Relaxed structures from a DFT study of an O dangling bond (backed by one Hf) near the interface of amorphous HfO2 on monolayer WS2

They can include metastable forms and reference structures, such as a clean host or a free molecule. Learned potentials proposed many of the starting structures, and made any amorphous part.

A periodic cell (H7Hf46O96S32W16, charge +2, net moment 1 μB), relaxed in r2SCAN+rVV10:
197
Lattice="12.6808 0 0 0 10.9819 0 0 0 19.6542" pbc="T T T"
S 1.327 1.384 1.528
S 4.483 1.389 1.532
S 7.653 1.39 1.51
S 10.841 1.394 1.536
S 6.067 4.128 1.513
S 9.257 4.121 1.519
S 12.43 4.121 1.523
S 1.332 6.87 1.521
S 4.472 6.887 1.546
S 7.656 6.877 1.507
S 10.839 6.864 1.492
S 2.917 9.631 1.526
S 6.07 9.631 1.539
S 9.252 9.644 1.52
S 12.438 9.627 1.493
S 2.904 4.125 1.553
W 10.852 8.7 3.043
W 2.903 0.474 3.099
W 6.074 0.476 3.09
W 9.239 0.483 3.075
W 12.423 0.459 3.081
W 1.322 3.206 3.107
W 4.497 3.215 3.098
W 7.657 3.223 3.069
W 10.841 3.226 3.092
W 2.907 5.958 3.102
W 6.074 5.961 3.073
W 9.245 5.963 3.06
W 12.421 5.959 3.073
W 1.329 8.701 3.073
W 4.492 8.713 3.098
W 7.655 8.706 3.071
S 1.305 1.369 4.646
S 7.657 1.399 4.644
S 10.821 1.38 4.644
S 6.088 4.141 4.639
S 9.242 4.144 4.635
S 1.32 6.876 4.646
S 4.504 6.876 4.645
S 7.663 6.877 4.631
S 10.824 6.878 4.609
S 9.26 9.601 4.588
S 12.423 9.599 4.614
S 4.493 1.387 4.659
S 2.918 4.126 4.666
S 12.418 4.147 4.651
S 2.902 9.617 4.652
S 6.088 9.625 4.656
H 9.063 10.141 6.687
H 11.257 7.31 7.102
O 2.469 1.883 7.179
H 9.09 3.403 7.161
O 12.141 2.575 7.334
O 11.926 10.628 7.312
O 12.16 7.426 7.423
O 9.183 10.825 7.357
Hf 10.791 1.21 7.569
O 5.228 3.609 7.614
O 1.693 4.729 7.642
O 3.777 6.604 7.566
O 4.305 9.666 7.83
O 9.038 2.827 7.943
O 1.906 9.641 7.962
O 5.116 0.965 8.245
Hf 3.717 4.718 8.235
Hf 3.046 0.37 8.302
Hf 1.148 2.802 8.33
O 11.097 4.945 8.404
O 7.573 8.971 8.445
Hf 12.652 9.221 8.44
Hf 6.473 2.446 8.581
O 6.72 5.504 8.64
Hf 0.2 5.767 8.62
Hf 3.302 8.097 8.697
Hf 5.95 10.142 8.866
O 1.361 7.422 9.109
O 7.467 0.64 9.225
O 1.068 1.067 9.303
O 7.354 4.418 9.406
O 10.677 8.824 9.421
Hf 9.112 10.091 9.389
O 10.481 0.726 9.458
O 3.051 3.172 9.525
O 9.097 6.376 9.48
Hf 9.657 4.384 9.612
Hf 7.262 7.232 9.56
O 5.324 8.041 9.627
O 0.753 4.223 10.025
O 3.682 5.591 10.104
O 3.162 0.072 10.304
O 0.466 9.635 10.374
O 5.926 2.552 10.477
O 12.187 6.531 10.453
O 11.162 3.204 10.585
O 5.795 10.549 10.799
O 8.527 2.768 10.889
O 3.094 8.201 10.865
O 8.419 8.533 10.86
Hf 10.252 7.339 10.98
Hf 1.152 0.478 11.209
Hf 0.925 7.867 11.232
Hf 10.301 1.602 11.323
Hf 2.776 4.009 11.341
O 6.586 6.246 11.262
O 8.853 10.958 11.295
Hf 7.067 1.069 11.408
O 10.265 5.326 11.423
Hf 4.61 6.81 11.448
Hf 6.791 4.159 11.612
Hf 12.194 4.686 11.694
Hf 4.026 10.108 11.86
O 1.503 5.562 11.979
O 1.769 2.289 12.075
O 12.008 0.755 12.18
O 4.831 4.452 12.208
O 11.649 8.252 12.155
O 5.281 8.558 12.485
O 2.075 10.238 12.521
Hf 8.25 9.323 12.801
O 4.538 0.582 13.039
O 6.816 2.477 12.993
O 9.282 7.411 12.999
O 8.164 4.686 13.055
O 1.487 7.907 13.107
O 7.149 10.926 13.192
O 9.774 1.734 13.277
O 3.753 6.599 13.303
O 12.311 3.575 13.383
O 9.948 9.856 13.53
O 2.763 4.051 13.632
O 12.179 6.151 13.679
Hf 1.769 6.091 14.052
Hf 11.057 7.961 14.091
Hf 11.172 0.397 14.154
Hf 1.348 2.606 14.157
Hf 8.522 3.039 14.309
O 6.008 6.006 14.261
Hf 8.055 6.304 14.413
Hf 5.083 7.852 14.39
O 7.229 8.355 14.435
Hf 1.601 9.472 14.429
Hf 5.859 0.894 14.454
Hf 4.596 4.536 14.474
O 12.239 9.627 14.571
O 1.729 0.565 14.691
O 3.551 9.112 14.88
O 4.782 2.545 15.117
Hf 11.553 4.791 15.208
O 9.992 6.192 15.156
O 0.923 4.56 15.342
O 12.446 1.777 15.363
O 1.359 7.549 15.438
O 7.498 1.807 15.525
O 10.174 3.28 15.473
O 7.815 4.553 15.535
O 3.347 5.736 15.576
O 5.711 10.267 15.64
O 10.173 0.567 15.823
O 9.937 8.731 15.897
O 2.281 2.623 16.125
O 5.243 7.809 16.428
O 11.977 6.559 16.451
O 7.855 6.952 16.503
O 5.285 4.519 16.633
Hf 7.09 8.917 16.644
Hf 1.292 0.743 16.741
O 1.639 9.69 16.69
Hf 3.883 9.517 16.893
Hf 11.226 2.104 17.06
Hf 4.242 2.493 17.101
Hf 10.158 7.128 17.134
O 11.822 4.098 17.188
O 8.083 10.557 17.171
O 3.353 0.553 17.312
Hf 1.232 4.005 17.315
Hf 0.817 7.74 17.301
O 12.068 0.145 17.43
Hf 7.194 5.094 17.352
Hf 10.259 10.201 17.37
Hf 7.753 1.588 17.496
Hf 3.794 5.991 17.509
O 5.809 1.572 17.913
O 1.612 5.933 17.92
O 3.058 7.925 17.861
O 0.559 2.233 18.037
O 11.586 8.477 17.98
O 3.252 3.999 18.106
O 9.744 1.3 18.218
O 7.818 3.46 18.172
O 5.647 9.526 18.166
O 9.165 5.681 18.27
O 8.924 8.535 18.271
H 5.817 10.436 18.467
H 9.546 4.873 18.635
O 5.677 6.105 18.568
H 5.844 6.938 19.024
H 8.81 8.353 19.209

A periodic cell (H7Hf46O96S32W16, charge +1), relaxed in r2SCAN+rVV10:
197
Lattice="12.6808 0 0 0 10.9819 0 0 0 19.6542" pbc="T T T"
S 7.632 1.362 1.545
S 7.634 6.846 1.539
S 10.82 6.835 1.525
S 12.423 9.598 1.521
S 1.314 1.357 1.56
S 4.466 1.359 1.572
S 10.824 1.365 1.561
S 2.891 4.097 1.588
S 6.048 4.103 1.554
S 9.233 4.096 1.553
S 12.417 4.093 1.552
S 1.321 6.84 1.554
S 4.462 6.855 1.583
S 2.905 9.601 1.563
S 6.051 9.598 1.578
S 9.232 9.611 1.553
W 2.884 0.444 3.137
W 6.056 0.445 3.127
W 12.407 0.431 3.109
W 9.223 0.453 3.103
W 1.305 3.179 3.14
W 4.481 3.186 3.138
W 7.637 3.192 3.106
W 10.822 3.198 3.117
W 2.894 5.93 3.141
W 6.062 5.934 3.119
W 9.222 5.938 3.096
W 12.405 5.931 3.103
W 1.311 8.673 3.104
W 4.475 8.678 3.139
W 7.638 8.671 3.107
W 10.838 8.672 3.073
S 10.808 6.85 4.637
S 9.249 9.573 4.618
S 12.406 9.574 4.642
S 1.285 1.342 4.683
S 4.475 1.355 4.697
S 7.645 1.366 4.676
S 10.806 1.354 4.663
S 2.899 4.098 4.702
S 6.072 4.11 4.685
S 9.228 4.114 4.665
S 12.398 4.118 4.679
S 1.302 6.848 4.677
S 4.492 6.844 4.692
S 7.643 6.85 4.673
S 2.882 9.585 4.687
S 6.073 9.592 4.692
H 9.068 10.104 6.728
H 11.156 7.428 7.145
O 2.473 2.007 7.186
H 9.039 3.417 7.178
O 12.072 2.581 7.305
O 11.88 10.66 7.255
O 12.089 7.516 7.376
O 9.145 10.819 7.368
O 6.727 6.161 7.538
Hf 10.728 1.212 7.602
O 1.607 4.777 7.6
O 3.614 6.657 7.585
O 5.257 3.772 7.77
O 4.301 9.791 7.8
O 8.971 2.801 7.927
O 1.894 9.786 7.956
Hf 3.098 0.517 8.319
O 5.168 1.068 8.252
Hf 1.057 2.865 8.327
Hf 3.625 4.768 8.261
O 11.011 4.997 8.332
Hf 12.636 9.293 8.418
O 7.568 8.966 8.464
Hf 6.576 2.585 8.646
Hf 0.109 5.826 8.574
Hf 3.242 8.23 8.634
Hf 5.973 10.184 8.853
O 1.284 7.525 9.055
Hf 7.173 6.997 9.174
O 7.491 0.667 9.258
O 1.023 1.129 9.294
O 9.104 6.435 9.429
O 10.694 8.845 9.404
Hf 9.086 10.061 9.432
O 10.487 0.706 9.483
O 7.468 4.403 9.534
O 5.287 8.085 9.55
O 2.966 3.214 9.55
Hf 9.605 4.415 9.609
O 0.586 4.263 9.896
O 3.705 5.568 10.146
O 3.152 0.19 10.322
O 12.182 6.551 10.45
O 0.433 9.711 10.364
O 5.938 2.552 10.514
O 11.117 3.2 10.575
O 3.053 8.3 10.767
O 5.772 10.573 10.783
Hf 10.196 7.358 10.95
O 8.459 8.571 10.872
O 8.542 2.683 11.01
O 6.483 6.204 11.069
Hf 1.151 0.538 11.191
Hf 0.874 7.942 11.185
Hf 10.3 1.59 11.347
Hf 4.625 6.983 11.299
O 8.866 10.957 11.335
Hf 7.082 1.072 11.43
Hf 2.935 4.003 11.43
O 10.247 5.343 11.389
Hf 6.837 4.174 11.557
Hf 12.193 4.683 11.641
Hf 4.023 10.194 11.864
O 1.515 5.445 11.958
O 1.786 2.321 12.086
O 11.631 8.273 12.138
O 12.036 0.779 12.223
O 4.874 4.257 12.281
O 5.236 8.609 12.492
O 2.059 10.257 12.496
Hf 8.263 9.313 12.779
O 6.854 2.448 13.046
O 8.185 4.697 13.048
O 9.277 7.405 13.007
O 1.513 7.898 13.041
O 4.529 0.644 13.056
O 3.764 6.559 13.145
O 7.12 10.885 13.189
O 9.803 1.719 13.322
O 12.303 3.59 13.375
O 9.956 9.847 13.547
O 12.194 6.162 13.649
O 2.783 4.04 13.68
Hf 1.798 6.085 13.991
Hf 1.333 2.611 14.146
Hf 11.065 7.952 14.071
Hf 11.18 0.378 14.162
O 6.027 5.968 14.207
Hf 8.533 3.042 14.298
Hf 5.029 7.762 14.342
Hf 4.643 4.482 14.44
Hf 8.059 6.305 14.408
O 7.19 8.335 14.413
Hf 1.614 9.469 14.39
Hf 5.894 0.911 14.453
O 12.255 9.6 14.578
O 1.721 0.563 14.68
O 3.572 9.124 14.844
O 4.798 2.531 15.15
O 9.999 6.186 15.149
Hf 11.57 4.797 15.175
O 0.947 4.581 15.329
O 12.45 1.783 15.371
O 1.396 7.548 15.385
O 10.187 3.291 15.482
O 7.82 4.551 15.539
O 3.447 5.838 15.484
O 7.522 1.811 15.551
O 5.719 10.329 15.694
O 10.184 0.564 15.841
O 9.917 8.736 15.906
O 2.28 2.619 16.122
O 11.994 6.59 16.393
O 5.255 7.818 16.378
O 7.859 6.955 16.502
O 5.298 4.527 16.632
Hf 7.094 8.921 16.591
Hf 1.292 0.745 16.729
O 1.657 9.693 16.655
Hf 3.908 9.534 16.857
Hf 11.228 2.119 17.056
Hf 4.246 2.489 17.114
Hf 10.176 7.128 17.118
O 11.835 4.122 17.175
Hf 0.839 7.752 17.246
O 8.085 10.548 17.21
O 3.354 0.556 17.321
Hf 1.238 4.01 17.298
Hf 7.2 5.099 17.349
O 12.078 0.149 17.438
Hf 10.267 10.2 17.377
Hf 7.754 1.586 17.514
Hf 3.816 6.012 17.454
O 3.083 7.939 17.827
O 1.634 5.95 17.866
O 5.812 1.597 17.954
O 0.56 2.244 18.035
O 11.618 8.474 17.96
O 3.259 4.023 18.081
O 9.752 1.314 18.229
O 7.825 3.468 18.183
O 5.666 9.453 18.169
O 9.182 5.687 18.27
O 8.977 8.524 18.293
H 5.864 10.335 18.52
H 9.56 4.866 18.607
O 5.675 6.151 18.554
H 5.832 7.031 18.921
H 8.865 8.308 19.222

A periodic cell (H7Hf46O96S32W16, net moment 1 μB), relaxed in r2SCAN+rVV10:
197
Lattice="12.6808 0 0 0 10.9819 0 0 0 19.6542" pbc="T T T"
S 1.352 1.347 1.529
S 7.674 1.348 1.508
S 4.505 1.351 1.533
S 10.867 1.354 1.535
S 6.088 4.088 1.512
S 9.283 4.08 1.517
S 12.457 4.083 1.522
S 1.358 6.836 1.518
S 7.678 6.839 1.506
S 10.865 6.824 1.49
S 4.492 6.854 1.548
S 2.944 9.597 1.526
S 6.093 9.592 1.541
S 9.276 9.604 1.523
S 12.464 9.59 1.492
S 2.927 4.088 1.552
W 10.879 8.66 3.046
W 2.927 0.435 3.104
W 6.097 0.438 3.095
W 9.264 0.445 3.079
W 12.449 0.421 3.084
W 1.346 3.171 3.11
W 4.519 3.177 3.101
W 7.682 3.181 3.069
W 10.867 3.186 3.095
W 2.93 5.923 3.105
W 6.098 5.922 3.074
W 9.27 5.923 3.061
W 12.451 5.922 3.074
W 1.355 8.666 3.075
W 4.516 8.677 3.105
W 7.679 8.665 3.077
S 7.68 1.36 4.649
S 6.112 4.103 4.643
S 9.266 4.103 4.639
S 7.686 6.835 4.636
S 10.849 6.837 4.612
S 9.286 9.56 4.593
S 12.45 9.56 4.62
S 1.325 1.33 4.655
S 4.516 1.349 4.669
S 10.846 1.343 4.651
S 2.942 4.093 4.676
S 12.444 4.112 4.658
S 1.345 6.841 4.654
S 4.529 6.837 4.655
S 2.924 9.58 4.664
S 6.111 9.586 4.665
H 9.081 10.117 6.672
H 11.291 7.341 7.032
O 2.512 1.901 7.157
H 9.011 3.365 7.16
O 11.956 10.639 7.303
O 12.148 2.567 7.379
O 12.174 7.446 7.407
O 9.198 10.776 7.367
O 3.509 6.744 7.481
Hf 10.805 1.184 7.582
O 5.332 3.637 7.661
O 1.699 4.79 7.661
O 4.313 9.712 7.852
O 8.958 2.81 7.957
O 1.914 9.718 8.027
Hf 3.845 4.879 8.22
O 5.76 5.983 8.202
Hf 3.122 0.442 8.325
O 5.187 0.996 8.286
Hf 1.207 2.857 8.282
O 11.085 4.947 8.423
O 7.539 8.872 8.471
Hf 12.655 9.236 8.455
Hf 6.587 2.508 8.644
Hf 0.18 5.788 8.609
Hf 3.247 8.178 8.727
Hf 5.971 10.116 8.901
O 1.295 7.488 9.142
O 7.505 0.606 9.252
O 1.131 1.156 9.326
O 9.073 6.413 9.368
Hf 7.117 6.94 9.38
O 10.69 8.813 9.408
Hf 9.075 10.025 9.393
O 10.487 0.686 9.463
O 3.12 3.274 9.47
Hf 9.594 4.38 9.617
O 7.427 4.477 9.56
O 5.285 8.089 9.676
O 0.769 4.226 10.042
O 3.598 5.705 10.085
O 3.179 0.117 10.332
O 0.437 9.683 10.393
O 5.947 2.536 10.513
O 12.153 6.519 10.457
O 11.145 3.201 10.593
O 8.404 8.514 10.846
O 5.801 10.566 10.832
O 8.56 2.665 10.949
Hf 10.181 7.341 10.929
O 3.048 8.256 10.905
Hf 1.168 0.507 11.204
O 6.537 6.274 11.213
Hf 0.861 7.889 11.242
Hf 10.314 1.57 11.314
Hf 2.732 4.053 11.28
O 8.874 10.912 11.315
Hf 7.107 1.065 11.431
O 10.202 5.332 11.386
Hf 4.577 6.862 11.443
Hf 6.79 4.172 11.556
Hf 12.158 4.695 11.665
Hf 4.026 10.126 11.87
O 1.462 5.6 11.977
O 1.772 2.323 12.066
O 11.59 8.253 12.129
O 12.035 0.77 12.216
O 4.8 4.493 12.161
O 5.273 8.576 12.506
O 2.072 10.268 12.536
Hf 8.234 9.306 12.765
O 6.807 2.476 13.012
O 8.15 4.695 13.038
O 9.248 7.404 12.998
O 4.509 0.576 13.089
O 1.439 7.933 13.113
O 7.15 10.92 13.209
O 9.776 1.72 13.286
O 3.721 6.631 13.302
O 12.296 3.605 13.374
O 9.928 9.846 13.534
O 2.737 4.083 13.615
O 12.15 6.172 13.68
Hf 1.748 6.108 14.04
Hf 1.327 2.628 14.137
Hf 11.024 7.971 14.072
Hf 11.156 0.388 14.151
O 5.99 6.012 14.234
Hf 8.51 3.043 14.281
Hf 4.577 4.542 14.428
Hf 8.036 6.305 14.405
Hf 5.066 7.855 14.395
O 7.21 8.351 14.439
Hf 1.589 9.491 14.428
Hf 5.864 0.903 14.454
O 12.224 9.617 14.573
O 1.708 0.582 14.69
O 3.536 9.121 14.889
O 4.773 2.566 15.096
Hf 11.536 4.807 15.203
O 9.976 6.208 15.157
O 0.908 4.58 15.334
O 12.43 1.794 15.352
O 1.356 7.559 15.442
O 7.503 1.82 15.53
O 10.162 3.295 15.463
O 7.804 4.554 15.522
O 3.345 5.744 15.561
O 5.704 10.273 15.647
O 10.163 0.572 15.825
O 9.906 8.743 15.902
O 2.269 2.643 16.106
O 5.232 7.811 16.43
O 11.965 6.566 16.459
O 7.84 6.952 16.502
O 5.279 4.529 16.617
Hf 7.085 8.919 16.637
Hf 1.283 0.763 16.733
O 1.626 9.709 16.691
Hf 3.877 9.536 16.893
Hf 11.214 2.117 17.049
Hf 4.235 2.521 17.078
Hf 10.146 7.14 17.132
O 11.812 4.109 17.181
O 8.069 10.563 17.18
O 3.344 0.573 17.295
Hf 1.223 4.022 17.303
Hf 7.187 5.094 17.341
Hf 0.808 7.755 17.297
O 12.059 0.161 17.423
Hf 10.248 10.214 17.373
Hf 7.744 1.596 17.496
Hf 3.791 6.008 17.492
O 5.795 1.596 17.891
O 1.606 5.948 17.906
O 3.047 7.94 17.85
O 0.553 2.25 18.024
O 11.572 8.498 17.968
O 3.242 4.018 18.086
O 9.737 1.313 18.21
O 7.817 3.466 18.166
O 5.639 9.521 18.164
O 9.159 5.684 18.256
O 8.909 8.538 18.271
H 5.82 10.415 18.497
O 5.671 6.093 18.554
H 9.535 4.891 18.656
H 5.839 6.883 19.081
H 8.792 8.381 19.213

A periodic cell (H7Hf46O96S32W16, charge +1), relaxed in r2SCAN+rVV10:
197
Lattice="12.6808 0 0 0 10.9819 0 0 0 19.6542" pbc="T T T"
S 1.387 1.333 1.539
S 4.539 1.337 1.549
S 7.705 1.338 1.518
S 10.899 1.341 1.538
S 6.119 4.079 1.524
S 9.312 4.07 1.521
S 12.493 4.07 1.531
S 1.394 6.819 1.534
S 7.709 6.827 1.516
S 10.899 6.813 1.498
S 2.977 9.579 1.545
S 9.31 9.592 1.529
S 12.499 9.574 1.503
S 2.963 4.075 1.569
S 4.528 6.838 1.565
S 6.125 9.578 1.555
W 2.959 0.422 3.118
W 6.131 0.425 3.104
W 9.297 0.433 3.081
W 12.479 0.408 3.088
W 1.38 3.155 3.12
W 4.553 3.164 3.114
W 7.713 3.172 3.074
W 10.898 3.174 3.094
W 2.964 5.909 3.121
W 6.132 5.91 3.086
W 9.302 5.912 3.064
W 12.48 5.908 3.082
W 1.387 8.649 3.089
W 10.911 8.649 3.051
W 4.55 8.66 3.12
W 7.713 8.655 3.083
S 10.877 1.333 4.649
S 9.3 4.092 4.639
S 7.725 6.825 4.642
S 10.879 6.825 4.614
S 9.321 9.553 4.598
S 12.477 9.55 4.624
S 1.357 1.316 4.658
S 4.551 1.335 4.677
S 7.718 1.35 4.651
S 2.974 4.075 4.684
S 6.149 4.09 4.651
S 12.472 4.095 4.659
S 1.375 6.824 4.662
S 4.566 6.822 4.667
S 2.958 9.564 4.672
S 6.149 9.574 4.672
H 9.13 10.111 6.692
O 2.507 1.901 7.129
H 11.22 7.336 7.128
H 9.046 3.358 7.171
O 11.943 10.633 7.28
O 12.154 2.569 7.359
O 3.474 6.762 7.445
O 12.14 7.447 7.396
O 9.195 10.794 7.368
Hf 10.809 1.189 7.615
O 5.327 3.605 7.637
O 1.694 4.807 7.64
O 4.301 9.721 7.842
O 8.987 2.789 7.957
O 1.9 9.725 8.017
Hf 3.87 4.905 8.216
O 5.733 5.967 8.182
Hf 3.109 0.448 8.321
O 5.176 1.005 8.28
Hf 1.214 2.873 8.27
O 11.068 4.958 8.412
O 7.52 8.877 8.466
Hf 12.636 9.236 8.451
Hf 0.17 5.791 8.605
Hf 6.6 2.495 8.663
Hf 3.229 8.19 8.724
Hf 5.957 10.117 8.906
O 1.276 7.499 9.125
O 7.498 0.609 9.25
O 1.132 1.17 9.313
Hf 7.051 6.919 9.313
O 3.124 3.288 9.447
O 9.027 6.399 9.365
O 10.672 8.802 9.386
Hf 9.062 10.024 9.404
O 10.504 0.668 9.484
O 7.421 4.424 9.549
Hf 9.583 4.38 9.618
O 5.257 8.116 9.678
O 0.759 4.229 10.021
O 3.578 5.724 10.069
O 3.171 0.117 10.324
O 12.141 6.52 10.449
O 0.419 9.691 10.385
O 5.932 2.528 10.519
O 11.136 3.199 10.587
O 5.795 10.575 10.835
Hf 10.153 7.337 10.918
O 3.025 8.262 10.898
O 8.412 8.537 10.851
O 8.549 2.663 10.959
Hf 1.156 0.513 11.198
O 6.507 6.259 11.167
Hf 0.84 7.895 11.236
Hf 10.308 1.572 11.328
Hf 2.727 4.056 11.271
O 8.865 10.924 11.32
Hf 7.098 1.068 11.448
O 10.191 5.331 11.38
Hf 4.559 6.871 11.437
Hf 6.774 4.173 11.554
Hf 12.15 4.695 11.659
Hf 4.017 10.132 11.868
O 1.453 5.597 11.966
O 1.761 2.333 12.053
O 11.567 8.253 12.118
O 12.031 0.775 12.226
O 4.779 4.492 12.15
O 5.258 8.576 12.503
O 2.06 10.278 12.53
Hf 8.229 9.311 12.769
O 6.791 2.482 13.02
O 8.132 4.7 13.038
O 9.232 7.405 12.998
O 4.501 0.579 13.09
O 1.418 7.938 13.106
O 7.142 10.924 13.221
O 9.767 1.723 13.296
O 3.705 6.634 13.297
O 12.283 3.606 13.37
O 9.922 9.849 13.54
O 2.725 4.084 13.611
O 12.138 6.171 13.668
Hf 1.736 6.11 14.032
Hf 1.315 2.631 14.133
Hf 11.015 7.972 14.063
Hf 11.149 0.389 14.161
O 5.976 6.009 14.226
Hf 8.499 3.05 14.285
Hf 4.562 4.54 14.421
Hf 8.022 6.31 14.405
Hf 5.05 7.852 14.392
O 7.192 8.355 14.44
Hf 1.581 9.496 14.422
Hf 5.851 0.91 14.459
O 12.214 9.615 14.58
O 1.695 0.587 14.69
O 3.531 9.133 14.884
O 4.762 2.572 15.104
Hf 11.524 4.812 15.195
O 9.962 6.212 15.154
O 0.896 4.584 15.329
O 12.42 1.801 15.36
O 1.363 7.562 15.436
O 7.491 1.827 15.535
O 10.15 3.302 15.468
O 7.793 4.56 15.528
O 3.336 5.742 15.558
O 5.696 10.29 15.667
O 10.152 0.58 15.836
O 9.882 8.755 15.912
O 2.259 2.649 16.108
O 11.956 6.586 16.438
O 5.223 7.816 16.428
O 7.826 6.957 16.505
O 5.269 4.534 16.633
Hf 7.08 8.93 16.63
Hf 1.273 0.769 16.733
O 1.62 9.714 16.688
Hf 3.869 9.543 16.89
Hf 11.204 2.127 17.052
Hf 4.224 2.527 17.085
Hf 10.134 7.145 17.125
O 11.801 4.123 17.181
O 8.058 10.572 17.206
O 3.334 0.579 17.305
Hf 1.211 4.03 17.299
Hf 7.171 5.104 17.343
Hf 0.799 7.762 17.285
O 12.05 0.169 17.434
Hf 10.238 10.219 17.379
Hf 7.734 1.607 17.498
Hf 3.78 6.013 17.486
O 5.786 1.608 17.908
O 1.592 5.957 17.906
O 3.042 7.947 17.857
O 0.543 2.261 18.032
O 11.563 8.499 17.974
O 3.229 4.026 18.097
O 9.728 1.329 18.225
O 7.802 3.479 18.183
O 5.633 9.512 18.177
O 9.153 5.696 18.27
O 8.9 8.537 18.281
H 5.821 10.411 18.493
H 9.534 4.88 18.616
O 5.659 6.129 18.567
H 5.823 6.992 18.966
H 8.775 8.328 19.212

A periodic cell (H7Hf46O96S32W16, charge +1), relaxed in HSE06+D3(BJ):
197
Lattice="12.6808 0 0 0 10.9819 0 0 0 19.6542" pbc="T T T"
S 1.281 1.38 1.531
S 4.443 1.384 1.532
S 7.615 1.382 1.524
S 2.86 4.119 1.548
S 6.029 4.12 1.524
S 9.218 4.117 1.537
S 12.384 4.117 1.531
S 1.286 6.868 1.52
S 4.432 6.885 1.546
S 7.617 6.872 1.523
S 10.796 6.859 1.511
S 2.874 9.63 1.522
S 6.031 9.625 1.542
S 9.206 9.633 1.541
S 12.391 9.626 1.504
S 10.798 1.389 1.552
W 2.862 0.469 3.086
W 6.031 0.47 3.084
W 9.197 0.475 3.083
W 12.386 0.455 3.081
W 1.28 3.205 3.095
W 4.453 3.21 3.086
W 7.617 3.214 3.072
W 10.802 3.221 3.097
W 2.863 5.955 3.085
W 6.032 5.955 3.071
W 9.204 5.956 3.07
W 12.384 5.955 3.07
W 1.288 8.701 3.062
W 4.449 8.712 3.087
W 7.609 8.697 3.076
W 10.811 8.695 3.05
S 1.27 1.367 4.631
S 4.447 1.382 4.638
S 7.609 1.391 4.634
S 10.786 1.374 4.635
S 2.875 4.126 4.642
S 6.039 4.134 4.625
S 9.199 4.135 4.63
S 12.386 4.144 4.638
S 1.286 6.876 4.625
S 4.454 6.874 4.625
S 7.614 6.868 4.625
S 10.789 6.872 4.605
S 2.859 9.616 4.631
S 6.037 9.62 4.641
S 9.215 9.592 4.584
S 12.389 9.594 4.603
H 9.059 10.15 6.66
H 11.361 7.326 6.962
H 9.075 3.406 7.145
O 2.472 1.893 7.209
O 11.936 10.635 7.333
O 12.135 2.573 7.371
O 12.201 7.438 7.417
O 9.193 10.802 7.354
Hf 10.79 1.207 7.539
O 3.771 6.601 7.603
O 5.23 3.628 7.655
O 1.688 4.727 7.66
O 4.308 9.674 7.848
O 9.036 2.843 7.931
O 1.914 9.647 7.977
O 5.128 0.969 8.245
Hf 3.049 0.377 8.306
Hf 1.147 2.804 8.345
Hf 3.704 4.718 8.252
O 11.101 4.962 8.413
Hf 12.661 9.227 8.444
O 7.576 8.97 8.457
Hf 6.476 2.452 8.576
O 6.786 5.493 8.643
Hf 0.201 5.776 8.62
Hf 3.301 8.109 8.701
Hf 5.958 10.149 8.862
O 1.362 7.43 9.126
O 7.471 0.637 9.223
O 1.09 1.07 9.319
O 10.463 0.738 9.437
O 7.373 4.424 9.408
O 10.688 8.828 9.432
Hf 9.124 10.089 9.378
O 9.107 6.378 9.5
O 3.045 3.186 9.55
Hf 9.67 4.386 9.611
Hf 7.274 7.23 9.562
O 5.335 8.038 9.631
O 0.743 4.23 10.029
O 3.693 5.579 10.132
O 3.175 0.076 10.311
O 0.481 9.639 10.383
O 5.952 2.553 10.477
O 12.2 6.533 10.459
O 11.161 3.209 10.592
O 5.807 10.546 10.794
O 8.54 2.761 10.896
O 3.107 8.206 10.858
O 8.431 8.527 10.864
Hf 10.266 7.338 10.979
Hf 1.174 0.48 11.215
Hf 0.932 7.871 11.237
Hf 10.307 1.598 11.309
O 6.581 6.237 11.25
O 8.863 10.952 11.287
Hf 7.082 1.065 11.401
Hf 2.798 4.014 11.366
O 10.283 5.33 11.424
Hf 4.619 6.826 11.442
Hf 6.802 4.152 11.617
Hf 12.207 4.687 11.691
Hf 4.043 10.12 11.862
O 1.509 5.556 11.99
O 1.788 2.289 12.09
O 12.02 0.764 12.166
O 4.851 4.424 12.228
O 11.667 8.243 12.153
O 5.275 8.56 12.49
O 2.098 10.241 12.525
Hf 8.272 9.325 12.8
O 4.572 0.592 13.028
O 6.845 2.469 12.99
O 9.299 7.419 13.002
O 8.169 4.69 13.058
O 1.518 7.907 13.105
O 7.165 10.922 13.182
O 9.793 1.738 13.265
O 3.776 6.586 13.298
O 12.336 3.592 13.383
O 9.967 9.858 13.52
O 2.774 4.06 13.64
O 12.2 6.163 13.702
Hf 11.191 0.403 14.137
Hf 1.779 6.096 14.055
Hf 11.07 7.973 14.085
Hf 1.359 2.613 14.16
Hf 8.545 3.045 14.304
O 6.027 6.014 14.263
Hf 5.885 0.902 14.446
Hf 8.075 6.31 14.423
Hf 5.098 7.851 14.389
O 7.242 8.352 14.426
Hf 1.615 9.471 14.43
Hf 4.608 4.551 14.477
O 12.259 9.638 14.539
O 1.736 0.561 14.69
O 3.562 9.102 14.882
O 4.798 2.547 15.111
Hf 11.573 4.803 15.22
O 10.017 6.211 15.16
O 12.46 1.778 15.347
O 0.941 4.56 15.347
O 1.333 7.556 15.434
O 7.519 1.815 15.518
O 10.197 3.29 15.454
O 7.84 4.563 15.531
O 3.361 5.757 15.572
O 5.726 10.267 15.62
O 10.198 0.567 15.805
O 9.992 8.728 15.888
O 2.291 2.617 16.118
O 5.254 7.822 16.425
O 11.991 6.52 16.509
O 7.869 6.966 16.503
O 5.296 4.53 16.611
Hf 1.311 0.741 16.734
Hf 7.083 8.925 16.651
O 1.655 9.688 16.684
Hf 3.89 9.51 16.893
Hf 11.247 2.094 17.047
Hf 4.255 2.487 17.091
Hf 10.182 7.138 17.147
O 8.1 10.555 17.14
O 11.843 4.073 17.181
O 3.365 0.553 17.299
Hf 1.246 3.996 17.317
Hf 0.833 7.73 17.309
O 12.084 0.148 17.413
Hf 7.215 5.096 17.351
Hf 10.279 10.207 17.353
Hf 7.769 1.584 17.492
Hf 3.803 5.983 17.512
O 3.061 7.918 17.846
O 5.824 1.568 17.889
O 1.639 5.922 17.916
O 0.578 2.221 18.021
O 11.614 8.483 17.969
O 7.832 3.455 18.145
O 3.267 3.991 18.083
O 9.757 1.29 18.188
O 5.649 9.559 18.15
O 9.171 5.682 18.256
O 8.965 8.557 18.267
H 5.803 10.469 18.442
O 5.684 6.059 18.557
H 9.542 4.905 18.681
H 5.848 6.746 19.207
H 8.869 8.472 19.217
